Relaxed structures: In0.25Al0.1875Ga0.5625As/Al0.375Ga0.625As0.75Sb0.25 on GaAs(001)

Each layer is strained to the substrate's lattice, and an alloy is one quasirandom cell.

A superlattice of the two layers (Al16As43Ga25In7Sb5), relaxed in r2SCAN:
96
Lattice="7.9917 0 0 0 7.9917 0 0 0 35.2646" pbc="T T T"
Ga 7.948 4.016 0.676
In 4.022 7.976 0.735
In 7.972 7.975 0.68
Ga 4.047 4.014 0.763
As 1.969 4.084 2.075
As 6.035 3.997 2.216
As 1.983 7.886 2.291
As 6.015 0.004 2.39
Al 6.026 2.042 3.715
In 1.963 2.052 3.689
Ga 1.964 5.924 3.693
Al 6.018 5.952 3.707
As 3.989 5.881 5.069
As 4.085 2.101 5.154
As 7.989 5.973 5.18
As 7.902 1.997 5.268
Ga 4.003 4.011 6.624
Ga 7.981 4.005 6.638
In 4.004 7.966 6.622
Ga 7.982 7.963 6.655
As 1.998 3.995 8.035
As 5.989 4 8.049
As 1.913 7.989 8.161
As 6.079 7.98 8.182
Ga 1.979 2.043 9.52
Al 6.007 2.043 9.52
Ga 1.979 5.947 9.514
Ga 6.006 5.94 9.511
As 3.994 2.084 10.917
As 4.002 5.914 10.896
As 7.979 5.891 10.932
As 7.987 2.103 10.954
Ga 3.996 4.014 12.419
Ga 7.987 4.012 12.463
In 4.02 7.982 12.456
In 7.964 7.98 12.462
As 5.979 3.999 13.889
As 2.007 4.079 13.858
As 1.999 7.893 14.041
As 5.989 0.011 14.14
Al 5.983 2.078 15.425
Al 5.985 5.926 15.413
In 1.999 2.037 15.467
Ga 2.002 5.942 15.455
As 4.015 5.948 16.877
As 7.968 5.942 16.858
As 4.108 2.04 16.969
As 7.87 2.043 16.951
Al 7.869 7.97 18.25
Al 4.113 7.972 18.275
Ga 4.004 4.016 18.4
Ga 7.981 4.015 18.381
As 1.987 4.005 19.815
As 6.002 4.02 19.811
Sb 1.985 7.983 19.768
As 6.002 7.969 19.819
Al 6.007 2.019 21.207
Ga 1.983 2.069 21.303
Al 1.981 5.91 21.334
Al 6.005 5.976 21.251
As 4.025 2.034 22.648
As 7.959 2.034 22.706
As 4.02 5.961 22.671
As 7.962 5.963 22.73
Ga 4.063 0.01 24.017
Ga 7.906 0.01 24.098
Ga 4.006 3.99 24.123
Ga 7.98 3.992 24.2
Sb 2.028 0.007 25.589
As 5.946 0.007 25.56
As 2.037 4 25.593
As 5.956 3.997 25.574
Ga 5.92 2.016 26.988
Al 5.899 5.986 26.98
Ga 2.101 2.093 27.105
Ga 2.097 5.911 27.111
As 4.046 2.024 28.556
Sb 7.97 2.016 28.572
As 4.046 5.972 28.568
Sb 7.961 5.975 28.577
Al 4.081 0.009 29.962
Ga 4.03 3.991 30.034
Al 7.88 0.003 30.188
Ga 7.98 3.992 30.219
As 2.052 4.003 31.53
Sb 2.05 0.006 31.61
As 5.916 0.013 31.603
As 5.952 3.989 31.555
Al 5.964 2.035 33.017
Al 5.961 5.963 32.977
Ga 2.037 2.129 33.091
Al 2.034 5.863 33.098
As 7.974 2.103 34.429
As 7.953 5.891 34.389
As 4.025 2.11 34.511
As 4.042 5.882 34.473
